Relaxed structures from a DFT study of NHNH adsorbed on Mo(111)

They can include metastable forms and reference structures, such as a clean host or a free molecule. Learned potentials proposed many of the starting structures, and made any amorphous part.

A slab (H2Mo84N2), relaxed in rev-vdW-DF2 with the first 42 atoms held:
88
Lattice="11.7814 0 0 -5.8907 10.203 0 0 0 25" pbc="T T F"
Mo 9.257 0.486 6
Mo 1.683 1.943 6
Mo 5.891 3.401 6
Mo -1.683 4.859 6
Mo 2.525 6.316 6
Mo 6.732 7.774 6
Mo -0.841 9.231 6
Mo 6.732 0.972 6.909
Mo -0.841 2.429 6.909
Mo 3.366 3.887 6.909
Mo 7.574 5.344 6.909
Mo 0 6.802 6.909
Mo 4.208 8.26 6.909
Mo -3.366 9.717 6.909
Mo 0 0 7.818
Mo 4.208 1.458 7.818
Mo 8.415 2.915 7.818
Mo 0.842 4.373 7.818
Mo 5.049 5.83 7.818
Mo -2.525 7.288 7.818
Mo 1.683 8.745 7.818
Mo 9.257 0.486 8.727
Mo 1.683 1.943 8.727
Mo 5.891 3.401 8.727
Mo -1.683 4.859 8.727
Mo 2.525 6.316 8.727
Mo 6.732 7.774 8.727
Mo -0.841 9.231 8.727
Mo 6.732 0.972 9.636
Mo -0.841 2.429 9.636
Mo 3.366 3.887 9.636
Mo 7.574 5.344 9.636
Mo 0 6.802 9.636
Mo 4.208 8.26 9.636
Mo -3.366 9.717 9.636
Mo 0 0 10.545
Mo 4.208 1.458 10.545
Mo 8.415 2.915 10.545
Mo 0.842 4.373 10.545
Mo 5.049 5.83 10.545
Mo -2.525 7.288 10.545
Mo 1.683 8.745 10.545
Mo 9.253 0.488 11.464
Mo 1.682 1.945 11.465
Mo 5.891 3.398 11.467
Mo -1.681 4.859 11.465
Mo 2.524 6.319 11.464
Mo 6.732 7.771 11.464
Mo -0.844 9.233 11.469
Mo 6.718 0.969 12.374
Mo -0.848 2.428 12.39
Mo 3.365 3.881 12.392
Mo 7.576 5.334 12.405
Mo 0.008 6.804 12.403
Mo 4.203 8.255 12.391
Mo -3.369 9.711 12.396
Mo 4.22 1.451 13.307
Mo 8.399 2.896 13.299
Mo 0.839 4.376 13.289
Mo 5.053 5.837 13.297
Mo -2.529 7.273 13.299
Mo 1.671 8.767 13.298
Mo 5.891 10.2 13.29
Mo 9.245 0.483 14.225
Mo 1.674 1.945 14.284
Mo 5.888 3.404 14.25
Mo -1.69 4.859 14.268
Mo 2.518 6.317 14.276
Mo 6.724 7.771 14.282
Mo -0.849 9.22 14.258
Mo -0.868 2.43 15.017
Mo 3.367 3.897 15.018
Mo 7.577 5.31 15.037
Mo 0.018 6.818 15.034
Mo 4.181 8.266 15.025
Mo -3.37 9.697 15.024
Mo 6.711 0.973 15.107
Mo 11.776 0.002 15.736
Mo 0.832 4.376 15.739
Mo 5.037 5.825 15.744
Mo -2.54 7.271 15.745
Mo 4.079 1.48 15.75
Mo 8.478 2.873 15.825
Mo 1.759 8.754 15.828
N 7.196 0.154 17.153
N 7.46 1.547 17.152
H 6.808 2.009 17.802
H 0.526 10.168 17.801

A slab (H2Mo84N2), relaxed in rev-vdW-DF2 with the first 42 atoms held:
88
Lattice="11.7814 0 0 -5.8907 10.203 0 0 0 25" pbc="T T F"
Mo 9.257 0.486 6
Mo 1.683 1.943 6
Mo 5.891 3.401 6
Mo -1.683 4.859 6
Mo 2.525 6.316 6
Mo 6.732 7.774 6
Mo -0.841 9.231 6
Mo 6.732 0.972 6.909
Mo -0.841 2.429 6.909
Mo 3.366 3.887 6.909
Mo 7.574 5.344 6.909
Mo 0 6.802 6.909
Mo 4.208 8.26 6.909
Mo -3.366 9.717 6.909
Mo 0 0 7.818
Mo 4.208 1.458 7.818
Mo 8.415 2.915 7.818
Mo 0.842 4.373 7.818
Mo 5.049 5.83 7.818
Mo -2.525 7.288 7.818
Mo 1.683 8.745 7.818
Mo 9.257 0.486 8.727
Mo 1.683 1.943 8.727
Mo 5.891 3.401 8.727
Mo -1.683 4.859 8.727
Mo 2.525 6.316 8.727
Mo 6.732 7.774 8.727
Mo -0.841 9.231 8.727
Mo 6.732 0.972 9.636
Mo -0.841 2.429 9.636
Mo 3.366 3.887 9.636
Mo 7.574 5.344 9.636
Mo 0 6.802 9.636
Mo 4.208 8.26 9.636
Mo -3.366 9.717 9.636
Mo 0 0 10.545
Mo 4.208 1.458 10.545
Mo 8.415 2.915 10.545
Mo 0.842 4.373 10.545
Mo 5.049 5.83 10.545
Mo -2.525 7.288 10.545
Mo 1.683 8.745 10.545
Mo 9.256 0.481 11.469
Mo 1.678 1.942 11.466
Mo 5.893 3.403 11.457
Mo -1.685 4.86 11.463
Mo 2.522 6.313 11.465
Mo 6.735 7.772 11.468
Mo -0.842 9.234 11.468
Mo 3.35 3.876 12.339
Mo 6.73 0.965 12.392
Mo -0.84 2.422 12.397
Mo 7.568 5.348 12.393
Mo -0.002 6.797 12.397
Mo 4.212 8.244 12.411
Mo -3.364 9.719 12.412
Mo 4.195 1.478 13.278
Mo 8.418 2.913 13.289
Mo 0.839 4.363 13.296
Mo 5.033 5.808 13.299
Mo -2.528 7.291 13.294
Mo 1.685 8.746 13.297
Mo 5.887 10.192 13.302
Mo 5.876 3.381 14.207
Mo 9.259 0.476 14.283
Mo 1.713 1.927 14.284
Mo -1.688 4.859 14.28
Mo 2.525 6.31 14.264
Mo 6.724 7.77 14.28
Mo -0.864 9.265 14.282
Mo 6.722 0.977 15.014
Mo -0.841 2.417 15.02
Mo 3.321 3.914 15.036
Mo 7.54 5.337 15.017
Mo 0.001 6.807 15.015
Mo 4.217 8.213 15.043
Mo -3.361 9.713 15.045
Mo 8.426 2.919 15.735
Mo -2.534 7.278 15.74
Mo 1.669 8.733 15.738
Mo 5.865 10.19 15.748
Mo 0.748 4.376 15.754
Mo 5.07 5.738 15.822
Mo 4.278 1.547 15.877
N 4.015 4.236 17.056
N 4.364 2.885 17.374
H 3.364 4.604 17.765
H 4.909 2.825 18.245

A slab (H2Mo84N2), relaxed in rev-vdW-DF2 with the first 42 atoms held:
88
Lattice="11.7814 0 0 -5.8907 10.203 0 0 0 25" pbc="T T F"
Mo 9.257 0.486 6
Mo 1.683 1.943 6
Mo 5.891 3.401 6
Mo -1.683 4.859 6
Mo 2.525 6.316 6
Mo 6.732 7.774 6
Mo -0.841 9.231 6
Mo 6.732 0.972 6.909
Mo -0.841 2.429 6.909
Mo 3.366 3.887 6.909
Mo 7.574 5.344 6.909
Mo 0 6.802 6.909
Mo 4.208 8.26 6.909
Mo -3.366 9.717 6.909
Mo 0 0 7.818
Mo 4.208 1.458 7.818
Mo 8.415 2.915 7.818
Mo 0.842 4.373 7.818
Mo 5.049 5.83 7.818
Mo -2.525 7.288 7.818
Mo 1.683 8.745 7.818
Mo 9.257 0.486 8.727
Mo 1.683 1.943 8.727
Mo 5.891 3.401 8.727
Mo -1.683 4.859 8.727
Mo 2.525 6.316 8.727
Mo 6.732 7.774 8.727
Mo -0.841 9.231 8.727
Mo 6.732 0.972 9.636
Mo -0.841 2.429 9.636
Mo 3.366 3.887 9.636
Mo 7.574 5.344 9.636
Mo 0 6.802 9.636
Mo 4.208 8.26 9.636
Mo -3.366 9.717 9.636
Mo 0 0 10.545
Mo 4.208 1.458 10.545
Mo 8.415 2.915 10.545
Mo 0.842 4.373 10.545
Mo 5.049 5.83 10.545
Mo -2.525 7.288 10.545
Mo 1.683 8.745 10.545
Mo 2.52 6.315 11.431
Mo 9.258 0.493 11.469
Mo 1.686 1.944 11.467
Mo 5.89 3.398 11.474
Mo -1.691 4.857 11.473
Mo 6.738 7.775 11.468
Mo -0.841 9.233 11.476
Mo 6.729 0.968 12.422
Mo -0.844 2.426 12.416
Mo 3.37 3.866 12.374
Mo 7.567 5.342 12.418
Mo -0.024 6.794 12.373
Mo 4.218 8.269 12.358
Mo -3.359 9.711 12.406
Mo -0.001 0.009 13.298
Mo 4.206 1.472 13.316
Mo 8.407 2.913 13.32
Mo 0.825 4.359 13.294
Mo 5.041 5.822 13.293
Mo -2.515 7.276 13.312
Mo 1.675 8.743 13.294
Mo 2.518 6.315 14.027
Mo 9.232 0.489 14.285
Mo 1.671 1.941 14.283
Mo 5.876 3.429 14.295
Mo -1.695 4.84 14.291
Mo 6.737 7.763 14.283
Mo -0.819 9.226 14.298
Mo 4.205 8.258 14.973
Mo -3.359 9.711 15.029
Mo 6.731 0.958 15.058
Mo -0.835 2.438 15.056
Mo 3.34 3.901 15.062
Mo 7.542 5.352 15.059
Mo 0.013 6.78 15.058
Mo 0.002 0.001 15.744
Mo 4.212 1.433 15.763
Mo 8.403 2.913 15.764
Mo 0.92 4.467 15.781
Mo 4.822 5.892 15.784
Mo -2.557 7.277 15.763
Mo 1.756 8.538 15.78
N 2.751 5.412 16.812
N 1.592 6.413 16.81
H 2.819 5.086 17.789
H 1.259 6.435 17.786

A slab (H2Mo84N2), relaxed in rev-vdW-DF2 with the first 42 atoms held:
88
Lattice="11.7814 0 0 -5.8907 10.203 0 0 0 25" pbc="T T F"
Mo 9.257 0.486 6
Mo 1.683 1.943 6
Mo 5.891 3.401 6
Mo -1.683 4.859 6
Mo 2.525 6.316 6
Mo 6.732 7.774 6
Mo -0.841 9.231 6
Mo 6.732 0.972 6.909
Mo -0.841 2.429 6.909
Mo 3.366 3.887 6.909
Mo 7.574 5.344 6.909
Mo 0 6.802 6.909
Mo 4.208 8.26 6.909
Mo -3.366 9.717 6.909
Mo 0 0 7.818
Mo 4.208 1.458 7.818
Mo 8.415 2.915 7.818
Mo 0.842 4.373 7.818
Mo 5.049 5.83 7.818
Mo -2.525 7.288 7.818
Mo 1.683 8.745 7.818
Mo 9.257 0.486 8.727
Mo 1.683 1.943 8.727
Mo 5.891 3.401 8.727
Mo -1.683 4.859 8.727
Mo 2.525 6.316 8.727
Mo 6.732 7.774 8.727
Mo -0.841 9.231 8.727
Mo 6.732 0.972 9.636
Mo -0.841 2.429 9.636
Mo 3.366 3.887 9.636
Mo 7.574 5.344 9.636
Mo 0 6.802 9.636
Mo 4.208 8.26 9.636
Mo -3.366 9.717 9.636
Mo 0 0 10.545
Mo 4.208 1.458 10.545
Mo 8.415 2.915 10.545
Mo 0.842 4.373 10.545
Mo 5.049 5.83 10.545
Mo -2.525 7.288 10.545
Mo 1.683 8.745 10.545
Mo 9.257 0.487 11.469
Mo 1.684 1.944 11.465
Mo 5.888 3.402 11.465
Mo -1.681 4.858 11.468
Mo 2.522 6.32 11.465
Mo 6.731 7.775 11.464
Mo -0.84 9.23 11.467
Mo 6.729 0.966 12.399
Mo -0.831 2.428 12.398
Mo 3.361 3.881 12.396
Mo 7.571 5.346 12.392
Mo -0.007 6.812 12.368
Mo 4.203 8.259 12.39
Mo -3.365 9.704 12.398
Mo 11.774 0.004 13.292
Mo 4.197 1.459 13.296
Mo 8.408 2.911 13.293
Mo 0.835 4.395 13.305
Mo 5.049 5.822 13.294
Mo -2.516 7.287 13.299
Mo 1.661 8.732 13.304
Mo -1.682 4.844 14.207
Mo 2.516 6.307 14.232
Mo 9.245 0.485 14.286
Mo 1.678 1.93 14.273
Mo 5.88 3.397 14.279
Mo 6.726 7.775 14.273
Mo -0.863 9.215 14.281
Mo 6.712 0.962 15.023
Mo -0.825 2.456 15.032
Mo 3.337 3.894 15.033
Mo 7.581 5.35 15.016
Mo 4.196 8.242 15.01
Mo -3.382 9.685 15.04
Mo -0.031 6.807 15.105
Mo 11.76 0.001 15.741
Mo 4.202 1.462 15.739
Mo 8.404 2.904 15.736
Mo 5.049 5.834 15.743
Mo 0.89 4.358 15.825
Mo -2.588 7.298 15.845
Mo 1.723 8.807 15.754
H -1.556 5.283 17.053
N 0.271 6.048 17.073
N -1.153 6.237 17.051
H 0.704 6.595 17.826
